Relaxed structures from a DFT study of these cases:
- the reaction O-H* + Ru(EtCp)2 → O-Ru(EtCp)* + EtCpH (Ru(EtCp)2 = bis(ethylcyclopentadienyl)ruthenium) at a full inhibitor layer of bis(dimethylamino)dimethylsilane (bound by SiMe2(NMe2)2 + H* → SiC4H12N* + C2H7N; 2.0 per nm²), less one molecule per cell, on β-Si3N4(0001) with 6.0 OH and 6.0 NH per nm²
- bis(ethylcyclopentadienyl)ruthenium adsorbed on a full inhibitor layer of bis(dimethylamino)dimethylsilane (bound by SiMe2(NMe2)2 + H* → SiC4H12N* + C2H7N; 2.0 per nm²), less one molecule per cell, on β-Si3N4(0001) with 6.0 OH and 6.0 NH per nm²
- the reaction O-[C4H12NSi]* + Ru(EtCp)2 → O-Ru(EtCp)* + [C4H12NSi]EtCp (Ru(EtCp)2 = bis(ethylcyclopentadienyl)ruthenium) at a full inhibitor layer of bis(dimethylamino)dimethylsilane (bound by SiMe2(NMe2)2 + H* → SiC4H12N* + C2H7N; 2.0 per nm²), less one molecule per cell, on β-Si3N4(0001) with 6.0 OH and 6.0 NH per nm²
- the reaction O-H* + Ru(EtCp)2 → O-Ru(EtCp)* + EtCpH (Ru(EtCp)2 = bis(ethylcyclopentadienyl)ruthenium) at a full inhibitor layer of bis(dimethylamino)dimethylsilane (bound by SiMe2(NMe2)2 + H* → SiC4H12N* + C2H7N; 2.0 per nm²) on β-Si3N4(0001) with 6.0 OH and 6.0 NH per nm²
- bis(ethylcyclopentadienyl)ruthenium adsorbed on a full inhibitor layer of bis(dimethylamino)dimethylsilane (bound by SiMe2(NMe2)2 + H* → SiC4H12N* + C2H7N; 2.0 per nm²) on β-Si3N4(0001) with 6.0 OH and 6.0 NH per nm²
- the reaction O-[C4H12NSi]* + Ru(EtCp)2 → O-Ru(EtCp)* + [C4H12NSi]EtCp (Ru(EtCp)2 = bis(ethylcyclopentadienyl)ruthenium) at a full inhibitor layer of bis(dimethylamino)dimethylsilane (bound by SiMe2(NMe2)2 + H* → SiC4H12N* + C2H7N; 2.0 per nm²) on β-Si3N4(0001) with 6.0 OH and 6.0 NH per nm²

They can include metastable forms and reference structures, such as a clean host or a free molecule. Learned potentials proposed many of the starting structures, and made any amorphous part.

A slab (C12H69N63O9Si48), relaxed in r2SCAN+rVV10 with the first 60 atoms held:
201
Lattice="13.1581 0 0 -6.5791 11.3953 0 0 0 25" pbc="T T F"
H 10.907 0.976 6
H 6.859 1.361 6
H 1.971 1.461 6
H 4.328 4.775 6
H 0.28 5.159 6
H 8.55 5.26 6
H -2.251 8.573 6
H 6.859 8.958 6
H 1.971 9.058 6
H 4.546 1.866 6.36
H -0.657 2.727 6.36
H 9.269 3.005 6.359
H -2.033 5.664 6.36
H 5.922 6.525 6.36
H 2.689 6.803 6.359
H 4.546 9.463 6.36
H -0.657 10.323 6.36
H -3.89 10.602 6.359
N 8.772 0 7.197
Si 10.487 0.212 7.197
Si 7.731 1.379 7.197
Si 1.52 2.207 7.197
N -0.203 2.392 7.197
N 4.609 2.426 7.197
N 8.752 2.779 7.197
N 2.193 3.798 7.197
Si 3.908 4.011 7.197
Si 1.152 5.177 7.197
Si 8.099 6.006 7.197
N -1.97 6.225 7.197
N 6.376 6.191 7.197
N 2.173 6.577 7.197
N -4.386 7.597 7.197
Si -2.672 7.809 7.197
Si 7.731 8.975 7.197
Si 1.52 9.804 7.197
N -0.203 9.989 7.197
N 4.609 10.023 7.197
N -4.406 10.375 7.197
N 4.386 0 8.649
N 10.985 1.02 8.649
N 1.97 1.372 8.649
N 6.783 1.406 8.649
Si 5.059 1.591 8.649
Si -1.152 2.42 8.649
Si 9.251 3.586 8.649
N -2.193 3.799 8.649
N 4.406 4.818 8.649
N 0.203 5.205 8.649
N 8.549 5.171 8.649
Si -1.52 5.389 8.649
Si 5.427 6.218 8.649
Si 2.672 7.384 8.649
N 4.386 7.597 8.649
N -2.173 8.617 8.649
N 1.97 8.969 8.649
N 6.782 9.003 8.649
Si 5.059 9.188 8.649
Si -1.152 10.017 8.649
Si -3.908 11.183 8.649
N 8.77 0.002 10.12
Si 10.491 0.199 10.102
Si 7.738 1.391 10.097
Si 1.508 2.209 10.095
N -0.218 2.392 10.098
N 4.617 2.411 10.104
N 8.766 2.789 10.095
N 2.191 3.799 10.121
Si 3.912 3.999 10.104
Si 1.159 5.188 10.098
Si 8.087 6.008 10.093
N -1.96 6.21 10.104
N 6.36 6.19 10.098
N 2.186 6.586 10.094
N -4.387 7.598 10.119
Si -2.667 7.797 10.102
Si 7.738 8.987 10.099
Si 1.507 9.807 10.092
N -0.219 9.99 10.097
N 4.62 10.008 10.105
N -4.394 10.387 10.097
N 1.973 1.383 11.54
N 6.798 1.43 11.548
N 8.557 5.181 11.532
N 1.975 8.978 11.53
N 10.981 1.002 11.556
Si 5.078 1.587 11.57
Si -1.157 2.401 11.563
Si 9.252 3.602 11.551
N 4.401 4.8 11.56
N 0.22 5.225 11.552
Si -1.5 5.385 11.57
Si 5.422 6.2 11.564
Si 2.672 7.4 11.55
N -2.178 8.6 11.557
N 6.802 9.02 11.555
Si 5.082 9.182 11.571
Si -1.159 9.999 11.562
Si -3.91 11.198 11.557
N -2.189 3.796 11.665
N 4.389 7.594 11.665
N -2.192 11.394 11.668
N -0.136 2.404 12.922
N 6.45 6.199 12.916
N -0.131 10.001 12.913
Si 10.487 0.227 13.024
Si 7.73 1.338 13.011
Si 1.543 2.215 13.003
N 4.58 2.45 12.991
N 8.759 2.723 12.955
Si 3.905 4.033 13.033
Si 1.145 5.142 13.018
Si 8.129 6.009 12.997
N -1.994 6.249 12.984
N 2.174 6.526 12.954
Si -2.667 7.827 13.029
Si 7.727 8.934 13.022
Si 1.547 9.809 12.99
N 4.588 10.049 12.984
N -4.407 10.323 12.963
N 2.203 3.793 13.162
N -4.37 7.588 13.164
N 2.207 11.385 13.152
H 4.089 1.825 13.631
H 9.545 2.627 13.596
H -2.457 5.624 13.644
H 2.954 6.445 13.603
H 4.137 9.42 13.647
H -3.627 10.237 13.613
H -0.584 2.744 13.762
H 5.993 6.487 13.771
H -0.572 10.35 13.754
H 8.444 4.188 14.127
H 1.858 7.998 14.149
H 1.849 0.408 14.17
H 6.014 1.965 14.182
O 10.942 1.121 14.299
O 2.045 1.355 14.309
O 6.762 1.356 14.324
O 4.382 4.926 14.302
O 8.629 5.134 14.289
O 0.196 5.16 14.35
H -0.521 5.813 14.277
O -2.189 8.72 14.297
O 2.05 8.945 14.29
H 6.083 9.617 14.304
O 6.78 8.942 14.357
H 1.969 5.879 15.943
Si -2.006 8.751 15.948
H -0.686 10.839 15.94
Si 11.062 1.108 15.956
H 0.117 2.238 15.975
H -1.202 3.4 15.965
Si 4.308 5.03 15.965
H 6.091 6.733 16.024
H 3.143 7.197 15.987
H 0.393 9.451 15.964
H 9.017 2.468 16.242
H 6.801 5.134 16.156
H -3.751 6.596 16.231
H -4.461 8.954 16.209
H 4.623 8.956 16.229
H 3.211 10.017 16.178
H -3.688 10.534 16.231
H 8.612 0.762 16.267
H 4.761 1.599 16.271
C -0.877 2.441 16.381
H -2.625 5.262 16.411
C 2.922 6.198 16.372
C -0.552 9.834 16.351
H 5.998 2.843 16.5
C 5.95 5.742 16.471
N 5.047 10.993 16.536
C 9.357 1.49 16.598
H 2.415 2.158 16.644
N -1.752 7.175 16.574
C -3.588 9.499 16.575
N 4.015 3.525 16.718
C 4.167 9.851 16.676
C -2.866 6.268 16.777
H 6.787 9.863 16.82
C 5.025 2.496 16.85
H -0.259 5.741 16.944
H 0.433 0.209 16.982
H 1.946 3.826 16.966
H 0.277 7.415 17.065
C 2.71 3.076 17.166
C 6.324 10.783 17.187
C -0.556 6.745 17.27
H -0.457 9.943 17.436
H -0.779 2.571 17.461
H 2.79 6.29 17.453
H 5.998 5.864 17.556
H 9.35 1.515 17.69
H -3.629 9.514 17.667
H 3.97 9.615 17.733
H -3.128 6.181 17.842
H 5.136 2.181 17.897
H 2.715 2.87 18.245
H 6.213 10.69 18.278
H -0.711 6.712 18.359

A slab (C22H76N62O9RuSi47), relaxed in r2SCAN+rVV10 with the first 60 atoms held:
217
Lattice="13.1581 0 0 -6.5791 11.3953 0 0 0 30" pbc="T T F"
H 10.907 0.976 6
H 6.859 1.361 6
H 1.971 1.461 6
H 4.328 4.775 6
H 0.28 5.159 6
H 8.55 5.26 6
H -2.251 8.573 6
H 6.859 8.958 6
H 1.971 9.058 6
H 4.546 1.866 6.36
H -0.657 2.727 6.36
H 9.269 3.005 6.359
H -2.033 5.664 6.36
H 5.922 6.525 6.36
H 2.689 6.803 6.359
H 4.546 9.463 6.36
H -0.657 10.323 6.36
H -3.89 10.602 6.359
N 8.772 0 7.197
Si 10.487 0.212 7.197
Si 7.731 1.379 7.197
Si 1.52 2.207 7.197
N -0.203 2.392 7.197
N 4.609 2.426 7.197
N 8.752 2.779 7.197
N 2.193 3.798 7.197
Si 3.908 4.011 7.197
Si 1.152 5.177 7.197
Si 8.099 6.006 7.197
N -1.97 6.225 7.197
N 6.376 6.191 7.197
N 2.173 6.577 7.197
N -4.386 7.597 7.197
Si -2.672 7.809 7.197
Si 7.731 8.975 7.197
Si 1.52 9.804 7.197
N -0.203 9.989 7.197
N 4.609 10.023 7.197
N -4.406 10.375 7.197
N 4.386 0 8.649
N 10.985 1.02 8.649
N 1.97 1.372 8.649
N 6.783 1.406 8.649
Si 5.059 1.591 8.649
Si -1.152 2.42 8.649
Si 9.251 3.586 8.649
N -2.193 3.799 8.649
N 4.406 4.818 8.649
N 0.203 5.205 8.649
N 8.549 5.171 8.649
Si -1.52 5.389 8.649
Si 5.427 6.218 8.649
Si 2.672 7.384 8.649
N 4.386 7.597 8.649
N -2.173 8.617 8.649
N 1.97 8.969 8.649
N 6.782 9.003 8.649
Si 5.059 9.188 8.649
Si -1.152 10.017 8.649
Si -3.908 11.183 8.649
N 8.769 0.002 10.117
Si 10.489 0.199 10.099
Si 7.736 1.39 10.1
Si 1.507 2.211 10.094
N -0.219 2.393 10.096
N 4.615 2.41 10.105
N 8.764 2.789 10.095
N 2.19 3.801 10.121
Si 3.911 3.998 10.104
Si 1.16 5.191 10.099
Si 8.086 6.007 10.092
N -1.96 6.211 10.102
N 6.36 6.188 10.099
N 2.185 6.59 10.097
N -4.387 7.597 10.116
Si -2.668 7.797 10.099
Si 7.738 8.985 10.099
Si 1.509 9.806 10.096
N -0.219 9.991 10.098
N 4.62 10.009 10.102
N -4.396 10.387 10.097
N 10.976 1.008 11.549
N 1.967 1.383 11.539
N 8.556 5.18 11.531
N 1.978 8.983 11.539
N 6.797 1.432 11.554
Si 5.076 1.587 11.573
Si -1.159 2.403 11.559
Si 9.251 3.6 11.551
N 4.399 4.797 11.561
N 0.22 5.229 11.551
Si -1.499 5.384 11.565
Si 5.419 6.196 11.565
Si 2.671 7.404 11.557
N -2.18 8.601 11.554
N 6.8 9.012 11.552
Si 5.08 9.18 11.567
Si -1.157 10.002 11.564
Si -3.913 11.2 11.556
N -2.19 3.797 11.661
N 4.389 7.591 11.664
N -2.196 11.393 11.667
N -0.141 2.408 12.92
N 6.446 6.186 12.921
N -0.133 9.995 12.917
Si 10.483 0.221 13.008
Si 7.726 1.345 13.02
Si 1.538 2.217 13.001
N 4.577 2.451 12.992
N 8.76 2.729 12.959
Si 3.901 4.032 13.035
Si 1.147 5.146 13.018
Si 8.124 6.006 12.994
N -2.003 6.243 12.986
N 2.168 6.531 12.958
Si -2.683 7.824 13.012
Si 7.717 8.941 13.021
Si 1.547 9.815 13.003
N 4.586 10.057 12.956
N -4.415 10.329 12.968
N 8.783 -0.001 13.144
N -4.38 7.587 13.148
N 2.199 3.793 13.167
H 4.1 1.824 13.64
H 9.547 2.63 13.598
H -2.517 5.612 13.602
H 2.935 6.472 13.623
H -3.619 10.211 13.595
H 4.27 9.436 13.695
H -0.588 2.775 13.751
H 5.984 6.466 13.776
H -0.61 10.221 13.78
H 1.865 0.395 14.126
H 8.475 4.203 14.147
H 6.034 1.983 14.229
H -0.57 5.776 14.18
O 10.953 1.094 14.3
O 2.034 1.344 14.299
O 6.78 1.371 14.349
O 4.372 4.926 14.304
O 0.176 5.165 14.335
O 8.657 5.153 14.289
H 1.804 8.05 14.257
O -2.19 8.763 14.258
O 2.028 8.992 14.341
O 6.805 8.916 14.376
H 6.288 9.712 14.592
H -2.478 8.57 15.171
H -2.71 10.954 15.776
Si 11.143 0.893 15.929
H 3.197 7.238 15.933
H 8.442 7.706 15.863
H -0.187 2.591 16.026
Si 4.356 5.071 15.963
H 2.004 5.937 15.994
H -2.394 6.336 16.032
H 6.115 6.786 15.958
H 6.857 5.208 16.074
H -0.379 9.606 16.105
H 2.319 11.269 16.225
H -1.774 3.309 16.298
H 3.907 9.527 16.296
N 5.53 10.878 16.269
H 0.785 0.515 16.414
C 6.003 5.797 16.412
C 2.981 6.257 16.367
H 8.852 1.606 16.475
H 5.148 1.754 16.526
H 2.647 2.096 16.545
C -1.153 2.433 16.513
H 5.492 8.804 16.597
H -5.671 10.158 16.586
C 9.447 0.709 16.667
C -2.28 10.639 16.716
N 4.118 3.594 16.783
H 2.02 3.73 16.758
C -4.181 7.468 16.77
C 4.869 9.684 16.787
C -6.288 11.03 16.827
H 6.168 3.144 16.911
C -2.949 6.747 16.862
C -1.045 9.936 16.889
H -0.365 5.403 16.965
C 5.2 2.683 17.106
C 2.808 3.043 17.072
H 2.895 6.395 17.447
H 6.093 5.928 17.494
H -0.976 2.413 17.592
H 9.487 0.556 17.749
H 0.136 6.904 17.741
Ru -2.678 8.744 17.731
C -0.189 5.879 17.932
H 4.693 9.739 17.872
H -6.306 11.126 17.925
C -2.822 10.899 18.01
C 8.559 7.784 18.096
H 2.836 0.028 18.219
H 5.166 2.4 18.167
H 2.691 2.86 18.151
C -2.596 6.614 18.243
C -0.834 9.769 18.29
H 0.63 5.341 18.412
H 7.662 8.322 18.367
H 0.014 9.283 18.75
C -1.433 5.862 18.809
H -1.744 4.823 18.977
C -3.627 7.258 19
C -1.935 10.356 18.993
H -1.202 6.274 19.796
H -3.654 7.331 20.078
H 4.578 1.255 20.541
C -2.078 10.482 20.474
H 6.149 0.48 20.731
H -3.136 10.421 20.743
C 5.091 0.402 20.989
H -1.581 9.636 20.958
H 4.997 0.479 22.074

A slab (C22H76N62O9RuSi47), relaxed in r2SCAN+rVV10 with the first 60 atoms held:
217
Lattice="13.1581 0 0 -6.5791 11.3953 0 0 0 30" pbc="T T F"
H 10.907 0.976 6
H 6.859 1.361 6
H 1.971 1.461 6
H 4.328 4.775 6
H 0.28 5.159 6
H 8.55 5.26 6
H -2.251 8.573 6
H 6.859 8.958 6
H 1.971 9.058 6
H 4.546 1.866 6.36
H -0.657 2.727 6.36
H 9.269 3.005 6.359
H -2.033 5.664 6.36
H 5.922 6.525 6.36
H 2.689 6.803 6.359
H 4.546 9.463 6.36
H -0.657 10.323 6.36
H -3.89 10.602 6.359
N 8.772 0 7.197
Si 10.487 0.212 7.197
Si 7.731 1.379 7.197
Si 1.52 2.207 7.197
N -0.203 2.392 7.197
N 4.609 2.426 7.197
N 8.752 2.779 7.197
N 2.193 3.798 7.197
Si 3.908 4.011 7.197
Si 1.152 5.177 7.197
Si 8.099 6.006 7.197
N -1.97 6.225 7.197
N 6.376 6.191 7.197
N 2.173 6.577 7.197
N -4.386 7.597 7.197
Si -2.672 7.809 7.197
Si 7.731 8.975 7.197
Si 1.52 9.804 7.197
N -0.203 9.989 7.197
N 4.609 10.023 7.197
N -4.406 10.375 7.197
N 4.386 0 8.649
N 10.985 1.02 8.649
N 1.97 1.372 8.649
N 6.783 1.406 8.649
Si 5.059 1.591 8.649
Si -1.152 2.42 8.649
Si 9.251 3.586 8.649
N -2.193 3.799 8.649
N 4.406 4.818 8.649
N 0.203 5.205 8.649
N 8.549 5.171 8.649
Si -1.52 5.389 8.649
Si 5.427 6.218 8.649
Si 2.672 7.384 8.649
N 4.386 7.597 8.649
N -2.173 8.617 8.649
N 1.97 8.969 8.649
N 6.782 9.003 8.649
Si 5.059 9.188 8.649
Si -1.152 10.017 8.649
Si -3.908 11.183 8.649
N 8.771 0.003 10.117
Si 10.491 0.199 10.102
Si 7.737 1.39 10.1
Si 1.508 2.21 10.094
N -0.219 2.391 10.098
N 4.62 2.412 10.105
N 8.762 2.79 10.095
N 2.191 3.8 10.118
Si 3.912 3.998 10.103
Si 1.159 5.188 10.096
Si 8.087 6.007 10.096
N -1.965 6.209 10.102
N 6.36 6.19 10.099
N 2.185 6.587 10.094
N 8.769 7.598 10.123
Si -2.669 7.797 10.099
Si 7.737 8.988 10.1
Si 1.512 9.807 10.093
N -0.216 9.991 10.098
N 4.62 10.007 10.105
N -4.394 10.386 10.094
N 1.977 1.384 11.533
N 0.215 5.223 11.545
N 8.555 5.182 11.539
N 1.991 8.984 11.53
Si -3.906 11.201 11.55
N 10.981 0.998 11.558
N 6.798 1.423 11.554
Si 5.078 1.589 11.575
Si -1.156 2.396 11.566
Si 9.248 3.598 11.554
N 4.399 4.8 11.557
Si -1.503 5.378 11.564
Si 5.42 6.197 11.565
Si 2.67 7.399 11.552
N -2.18 8.6 11.552
N 6.799 9.026 11.556
Si 5.078 9.18 11.571
Si -1.156 10.001 11.561
N 4.389 0 11.659
N 10.966 3.791 11.665
N 4.388 7.591 11.668
N -0.131 2.388 12.921
N 6.444 6.193 12.922
N -0.132 9.978 12.914
Si 10.481 0.226 13.026
Si 7.724 1.336 13.02
Si 1.549 2.21 13.001
N 4.589 2.458 12.994
N 8.752 2.724 12.957
Si 3.904 4.035 13.032
Si 1.142 5.133 13.011
Si 8.12 6.01 13.002
N -2.005 6.24 12.985
N 2.164 6.524 12.954
Si -2.681 7.822 13.01
Si 7.732 8.945 13.02
Si 1.544 9.804 12.996
N 4.582 10.041 12.993
N -4.391 10.323 12.954
N 2.202 11.382 13.15
N 2.203 3.791 13.153
N -4.377 7.588 13.166
H 4.114 1.834 13.649
H 9.534 2.642 13.604
H -2.511 5.611 13.609
H 2.947 6.432 13.599
H 4.084 9.416 13.629
H -3.592 10.221 13.58
H -0.588 2.682 13.774
H 5.988 6.501 13.771
H -0.632 10.023 13.792
H 1.852 7.989 14.138
H 1.897 0.41 14.16
H 6.042 1.986 14.244
H 8.453 4.215 14.194
H -0.595 5.724 14.175
O -2.178 8.771 14.244
H 6.013 9.574 14.183
O 10.949 1.119 14.299
O 2.071 1.359 14.298
O 4.354 4.956 14.292
O 0.167 5.134 14.322
O 8.637 5.165 14.313
O 2.043 8.935 14.293
O 6.777 8.987 14.345
O 6.783 1.365 14.356
H -2.413 8.584 15.173
H -1.415 10.859 15.705
H 8.618 2.32 15.927
H -4.071 10.238 15.866
Si 10.807 1.127 15.96
Si 4.347 5.073 15.954
H 1.874 5.494 16.048
H 6.779 5.667 16.042
H 5.768 7.102 15.954
H -0.538 7.187 15.98
H 9.981 3.445 16.066
H -3.2 6.578 16.057
H 2.799 6.995 16.085
H 4.167 9.04 16.14
H 0.12 0.842 16.211
H -0.346 2.532 16.194
C 9.598 2.471 16.387
C 2.781 5.959 16.439
C 5.837 6.099 16.388
H 1.89 9.91 16.495
H 5.547 10.102 16.464
C -0.641 1.543 16.562
C -1.995 10.725 16.605
N 3.667 11.04 16.596
H 3.296 1.767 16.713
H 5.789 1.936 16.733
H 2.344 3.245 16.684
N 4.427 3.551 16.72
C -3.39 10.409 16.689
H 8.233 0.241 16.756
C 4.519 9.88 16.754
H 6.523 3.536 16.863
C -2.566 6.839 16.896
C -1.166 7.142 16.858
C 2.295 10.79 17.006
C 3.246 2.791 17.095
C 5.663 2.936 17.16
H 9.452 2.522 17.468
H 2.697 5.994 17.528
H 5.9 6.219 17.473
H -0.604 1.576 17.653
H 8.547 4.667 17.738
Ru -2.25 8.85 17.698
H 4.537 9.535 17.799
C -1.508 10.889 17.935
H 7.538 9.347 18.034
H 8.048 7.066 18.132
C -3.774 10.389 18.067
H 2.234 10.617 18.09
H 3.141 2.738 18.189
C -0.727 7.363 18.196
H -0.495 11.135 18.211
H 5.686 2.831 18.256
C -3 6.878 18.261
H -5.762 11.064 18.324
H 0.28 7.609 18.496
C -5.164 10.181 18.578
C 8.503 5.058 18.755
C 8.787 6.559 18.759
C -2.599 10.682 18.832
C -1.853 7.198 19.058
H 7.51 4.843 19.155
H 9.239 4.518 19.354
H 8.672 6.957 19.77
H -2.546 10.735 19.908
H -1.851 7.298 20.133
C -5.24 9.94 20.079
H -4.592 9.112 20.375
H 6.899 9.701 20.384
H -4.926 10.825 20.636

A slab (C22H76N62O9RuSi47), relaxed in r2SCAN+rVV10 with the first 60 atoms held:
217
Lattice="13.1581 0 0 -6.5791 11.3953 0 0 0 30" pbc="T T F"
H 10.907 0.976 6
H 6.859 1.361 6
H 1.971 1.461 6
H 4.328 4.775 6
H 0.28 5.159 6
H 8.55 5.26 6
H -2.251 8.573 6
H 6.859 8.958 6
H 1.971 9.058 6
H 4.546 1.866 6.36
H -0.657 2.727 6.36
H 9.269 3.005 6.359
H -2.033 5.664 6.36
H 5.922 6.525 6.36
H 2.689 6.803 6.359
H 4.546 9.463 6.36
H -0.657 10.323 6.36
H -3.89 10.602 6.359
N 8.772 0 7.197
Si 10.487 0.212 7.197
Si 7.731 1.379 7.197
Si 1.52 2.207 7.197
N -0.203 2.392 7.197
N 4.609 2.426 7.197
N 8.752 2.779 7.197
N 2.193 3.798 7.197
Si 3.908 4.011 7.197
Si 1.152 5.177 7.197
Si 8.099 6.006 7.197
N -1.97 6.225 7.197
N 6.376 6.191 7.197
N 2.173 6.577 7.197
N -4.386 7.597 7.197
Si -2.672 7.809 7.197
Si 7.731 8.975 7.197
Si 1.52 9.804 7.197
N -0.203 9.989 7.197
N 4.609 10.023 7.197
N -4.406 10.375 7.197
N 4.386 0 8.649
N 10.985 1.02 8.649
N 1.97 1.372 8.649
N 6.783 1.406 8.649
Si 5.059 1.591 8.649
Si -1.152 2.42 8.649
Si 9.251 3.586 8.649
N -2.193 3.799 8.649
N 4.406 4.818 8.649
N 0.203 5.205 8.649
N 8.549 5.171 8.649
Si -1.52 5.389 8.649
Si 5.427 6.218 8.649
Si 2.672 7.384 8.649
N 4.386 7.597 8.649
N -2.173 8.617 8.649
N 1.97 8.969 8.649
N 6.782 9.003 8.649
Si 5.059 9.188 8.649
Si -1.152 10.017 8.649
Si -3.908 11.183 8.649
N 8.769 0.001 10.117
Si 10.489 0.199 10.099
Si 7.736 1.39 10.1
Si 1.507 2.21 10.095
N -0.218 2.393 10.096
N 4.615 2.41 10.105
N 8.764 2.788 10.094
N 2.19 3.8 10.122
Si 3.911 3.998 10.104
Si 1.16 5.191 10.098
Si 8.087 6.007 10.092
N -1.961 6.211 10.102
N 6.36 6.188 10.099
N 2.185 6.59 10.097
N -4.387 7.597 10.116
Si -2.668 7.797 10.099
Si 7.738 8.985 10.099
Si 1.509 9.806 10.097
N -0.219 9.991 10.098
N 4.62 10.009 10.102
N -4.396 10.386 10.097
N 10.976 1.008 11.549
N 1.967 1.383 11.54
N 8.556 5.179 11.53
N 1.978 8.982 11.539
N 6.797 1.432 11.554
Si 5.076 1.587 11.574
Si -1.159 2.402 11.559
Si 9.251 3.6 11.551
N 4.398 4.797 11.56
N 0.22 5.229 11.551
Si -1.499 5.383 11.564
Si 5.419 6.196 11.564
Si 2.671 7.404 11.556
N -2.179 8.601 11.553
N 6.8 9.011 11.551
Si 5.08 9.18 11.567
Si -1.157 10.002 11.565
Si -3.913 11.199 11.556
N -2.19 3.797 11.661
N 4.39 7.591 11.664
N -2.196 11.393 11.668
N -0.141 2.41 12.92
N 6.446 6.185 12.92
N -0.132 9.994 12.917
Si 10.484 0.221 13.009
Si 7.726 1.344 13.021
Si 1.538 2.217 13.002
N 4.577 2.451 12.992
N 8.761 2.728 12.959
Si 3.901 4.033 13.034
Si 1.147 5.146 13.017
Si 8.124 6.005 12.993
N -2.003 6.242 12.985
N 2.169 6.531 12.957
Si -2.683 7.823 13.011
Si 7.717 8.94 13.02
Si 1.548 9.814 13.003
N 4.587 10.057 12.956
N -4.415 10.329 12.968
N -4.38 7.586 13.147
N 2.204 11.393 13.145
N 2.199 3.793 13.168
H 4.101 1.825 13.641
H 9.547 2.63 13.598
H -2.518 5.61 13.6
H 2.937 6.47 13.621
H -3.619 10.21 13.595
H -0.585 2.789 13.747
H 4.273 9.436 13.696
H 5.984 6.462 13.776
H -0.609 10.216 13.782
H 1.866 0.395 14.128
H 8.474 4.202 14.146
H 6.034 1.982 14.231
H -0.572 5.779 14.173
O 10.953 1.095 14.299
O 2.034 1.344 14.301
O 6.781 1.369 14.35
O 4.372 4.929 14.301
O 0.174 5.169 14.333
O 8.656 5.152 14.289
H 1.812 8.046 14.252
O -2.189 8.759 14.257
O 2.028 8.99 14.339
O 6.805 8.915 14.375
H 6.294 9.715 14.592
H -2.474 8.565 15.17
H -2.65 10.902 15.734
Si 11.188 0.921 15.924
H 3.2 7.24 15.943
H 8.434 7.713 15.86
H -0.063 2.533 15.971
Si 4.351 5.069 15.962
H 2.003 5.943 15.982
H -2.407 6.332 16.018
H 6.118 6.779 15.962
H 6.85 5.196 16.077
H -0.339 9.539 16.145
H -1.615 3.331 16.223
H 3.859 9.584 16.231
H 8.901 0.021 16.284
N 5.53 10.876 16.259
C 5.999 5.79 16.415
C 2.977 6.256 16.366
H 0.81 0.453 16.465
H 5.105 1.735 16.503
H 8.956 1.753 16.535
C -1.034 2.434 16.462
H 5.411 8.797 16.54
H 2.603 2.123 16.551
H -5.701 10.091 16.605
C 9.506 0.825 16.71
C 4.819 9.695 16.739
C -2.245 10.601 16.689
N 4.107 3.59 16.775
H 2.014 3.763 16.824
C -4.189 7.469 16.765
H 6.154 3.112 16.854
H -0.347 5.444 16.948
C -2.96 6.742 16.851
C -1.02 9.892 16.906
C -6.297 10.976 16.851
C 5.185 2.666 17.076
C 2.798 3.055 17.094
H 2.882 6.385 17.446
H -0.858 2.435 17.541
H 6.088 5.919 17.496
Ru -2.682 8.73 17.728
H 9.569 0.67 17.79
H 0.137 6.915 17.789
H 4.627 9.733 17.823
C -0.188 5.883 17.935
C -2.819 10.892 17.963
H -6.336 11.052 17.95
H 2.835 0.027 18.128
H 5.174 2.388 18.14
C 8.555 7.78 18.095
H 2.715 2.847 18.172
C -2.604 6.6 18.231
C -0.848 9.749 18.316
H 0.624 5.328 18.41
H 7.661 8.321 18.369
C -1.447 5.833 18.79
H -0.019 9.263 18.808
H -1.758 4.787 18.916
C -3.631 7.245 18.994
C -1.96 10.364 18.98
H -1.234 6.209 19.795
H -3.654 7.31 20.073
H 2.553 0.168 20.506
H -4.187 9.808 20.541
C -2.136 10.494 20.461
H -1.561 11.363 20.805
H -1.685 9.623 20.945
C -3.586 10.646 20.901
H -3.662 10.686 21.988
